Relaxed structures: I4/mmm In(101) on Pmmn Ag3Sn(100)

13 cells of In(101) on 4 of Ag3Sn(100), with [17-1] along [01-2]; the film is strained by +0.5% and −0.1% in the plane and −0.2% along its normal. The learned potential PET-MAD placed the film on the substrate, for up to three pairs of terminations. DFT then relaxed up to 6 Å on each side of the interface, with the rest of the substrate held and the rest of the film rigid, and the same atoms of each slab alone.

The interface (Ag60In65Sn20), relaxed in r2SCAN+rVV10:
145
Lattice="10.3303 6.0215 0 -10.3303 6.0215 0 0 0 38.4" pbc="T T F"
Sn -9.432 6.025 7.678
Sn -4.267 6.025 7.678
Sn 0.898 6.025 7.678
Sn 6.064 6.025 7.678
Ag -1.718 1.488 7.934
Ag -4.262 3.01 7.919
Ag 0.903 3.01 7.919
Ag -6.883 4.535 7.935
Ag -1.718 4.535 7.935
Ag 3.447 4.535 7.935
Ag -6.883 7.51 7.934
Ag -1.718 7.51 7.934
Ag 3.447 7.51 7.934
Ag -4.262 9.031 7.919
Ag 0.903 9.031 7.919
Ag -1.718 10.557 7.935
Ag 1.71 1.463 10.275
Sn -0.892 3.013 10.294
Sn 4.273 3.013 10.294
Ag -3.458 4.561 10.275
Ag 1.707 4.561 10.275
Ag 6.872 4.561 10.275
Ag -6.019 6.023 10.283
Ag -0.854 6.023 10.283
Ag 4.311 6.023 10.283
Ag 9.476 6.023 10.283
Ag -3.455 7.484 10.275
Ag 1.71 7.484 10.275
Ag 6.875 7.484 10.275
Sn -0.892 9.035 10.294
Sn 4.273 9.035 10.294
Ag 1.707 10.582 10.275
Ag -1.74 1.506 12.684
Ag -4.271 3.011 12.684
Ag 0.894 3.011 12.684
Ag -6.906 4.516 12.684
Ag -1.74 4.516 12.684
Ag 3.425 4.516 12.684
Sn -9.462 6.021 12.684
Sn -4.296 6.021 12.684
Sn 0.869 6.021 12.684
Sn 6.034 6.021 12.684
Ag -6.906 7.527 12.684
Ag -1.74 7.528 12.684
Ag 3.425 7.527 12.684
Ag -4.271 9.032 12.684
Ag 0.894 9.032 12.684
Ag -1.74 10.537 12.684
Sn -0.87 3.009 15.045
Sn 4.301 2.995 15.05
Ag 4.27 6.015 15.048
Sn -0.865 9.022 15.04
Ag 1.739 1.496 15.071
Ag -3.424 4.519 15.054
Ag 1.737 4.537 15.06
Ag 6.915 4.503 15.063
Ag -6.095 6.019 15.097
Ag -0.89 6.012 15.069
Ag 9.417 6.017 15.092
Ag -3.422 7.512 15.053
Ag 1.737 7.498 15.06
Ag 6.912 7.515 15.065
Sn 4.296 9.042 15.051
Ag 1.737 10.55 15.072
Ag 0.879 3.009 17.435
Ag 3.451 4.497 17.439
Sn -4.3 6.005 17.397
Sn 6.052 5.987 17.401
Ag 3.464 7.509 17.429
Ag 0.896 9.03 17.428
Ag -1.716 1.529 17.52
Ag -4.271 2.991 17.485
Ag -6.89 4.469 17.549
Ag -1.736 4.496 17.464
Sn -9.44 6.032 17.453
Sn 0.866 6.017 17.486
Ag -1.719 7.515 17.451
Ag -6.891 7.562 17.547
Ag -4.266 8.999 17.499
Ag -1.715 10.48 17.508
In -0.672 3.21 19.906
In 2.513 3.207 19.884
In -0.697 8.774 19.877
In 2.513 8.768 19.86
In -5.057 4.309 20.026
In 6.739 4.334 20.033
In -2.281 5.992 20.008
In 4.016 6.002 19.997
In 6.87 7.667 20.01
In 9.603 5.894 20.108
In -7.784 6 20.131
In -5.041 7.635 20.069
In 0.882 6.019 20.539
In -1.377 1.576 22.726
In 4.969 3.389 22.744
In 1.786 2.533 22.816
In -3.717 3.884 22.802
In 5.794 6.647 22.769
In 0.311 8.183 22.841
In 3.442 9.009 22.801
In -2.149 10.345 22.821
In 1.055 11.364 22.816
In -0.623 4.755 22.908
In -6.046 6.178 22.901
In -2.882 7.142 22.872
In 2.708 5.737 23.002
In 0.605 1.105 25.533
In -1.779 3.421 25.533
In 1.4 4.347 25.533
In -7.341 4.81 25.533
In 4.578 5.274 25.533
In -4.163 5.737 25.533
In 7.757 6.2 25.533
In -0.984 6.663 25.533
In 2.195 7.59 25.533
In -6.547 8.053 25.533
In 5.373 8.516 25.533
In -3.368 8.979 25.533
In -0.189 9.905 25.533
In -3.098 2.001 28.155
In 0.081 2.928 28.155
In 3.26 3.854 28.155
In -5.481 4.317 28.155
In 6.438 4.78 28.155
In -2.303 5.244 28.155
In 9.617 5.707 28.155
In 0.876 6.17 28.155
In -7.865 6.633 28.155
In 4.054 7.096 28.155
In -4.687 7.56 28.155
In -1.508 8.486 28.155
In 1.67 9.412 28.155
In -1.24 1.522 30.855
In 1.939 2.448 30.855
In 5.118 3.374 30.855
In -3.623 3.837 30.855
In -0.445 4.764 30.855
In 2.734 5.69 30.855
In -6.007 6.153 30.855
In 5.912 6.617 30.855
In -2.829 7.08 30.855
In 0.35 8.006 30.855
In 3.528 8.933 30.855
In -2.034 10.322 30.855
In 1.144 11.249 30.855

The strained slab of I4/mmm In(101) alone (In65), relaxed in r2SCAN+rVV10:
65
Lattice="10.3303 6.0215 0 -10.3303 6.0215 0 0 0 24" pbc="T T F"
In -3.161 1.954 6.714
In 0.018 2.884 6.712
In 3.2 3.809 6.712
In -5.544 4.272 6.712
In 6.379 4.73 6.714
In -2.365 5.197 6.712
In 9.557 5.663 6.713
In 0.817 6.124 6.712
In -7.925 6.592 6.71
In 3.994 7.05 6.711
In -4.746 7.513 6.713
In -1.565 8.439 6.713
In 1.61 9.37 6.713
In -1.349 1.548 9.394
In 1.83 2.474 9.393
In 5.009 3.398 9.395
In -3.733 3.864 9.394
In -0.553 4.79 9.394
In 2.625 5.715 9.394
In -6.117 6.178 9.394
In 5.802 6.64 9.394
In -2.935 7.106 9.395
In 0.243 8.033 9.394
In 3.421 8.958 9.394
In -2.142 10.348 9.395
In 1.036 11.276 9.394
In 0.581 1.062 11.988
In -1.802 3.378 11.988
In 1.376 4.304 11.988
In -7.365 4.767 11.988
In 4.555 5.23 11.988
In -4.186 5.694 11.988
In 7.733 6.157 11.988
In -1.008 6.62 11.988
In 2.171 7.546 11.988
In -6.57 8.009 11.988
In 5.349 8.473 11.988
In -3.392 8.936 11.988
In -0.213 9.862 11.988
In -3.121 1.958 14.61
In 0.057 2.884 14.61
In 3.236 3.811 14.61
In -5.505 4.274 14.61
In 6.414 4.737 14.61
In -2.327 5.2 14.61
In 9.593 5.664 14.61
In 0.852 6.127 14.61
In -7.889 6.59 14.61
In 4.03 7.053 14.61
In -4.711 7.516 14.61
In -1.532 8.443 14.61
In 1.646 9.369 14.61
In -1.263 1.478 17.31
In 1.915 2.405 17.31
In 5.094 3.331 17.31
In -3.647 3.794 17.31
In -0.469 4.721 17.31
In 2.71 5.647 17.31
In -6.031 6.11 17.31
In 5.889 6.573 17.31
In -2.853 7.037 17.31
In 0.326 7.963 17.31
In 3.505 8.889 17.31
In -2.058 10.279 17.31
In 1.121 11.205 17.31
